Relaxed crystal structures

Cr4Co7Ga3 (R-3m), relaxed in r2SCAN:
{"group": "R-3m", "cell": {"a": 4.007, "c": 34.441}, "sites": [["Ga", "3a", 0, 0, 0], ["Co", "6c", 0, 0, 0.0721], ["Cr", "6c", 0, 0, 0.1424], ["Co", "6c", 0, 0, 0.2126], ["Cr", "6c", 0, 0, 0.286], ["Co", "6c", 0, 0, 0.3571], ["Ga", "6c", 0, 0, 0.4284], ["Co", "3b", 0, 0, 0.5]]}
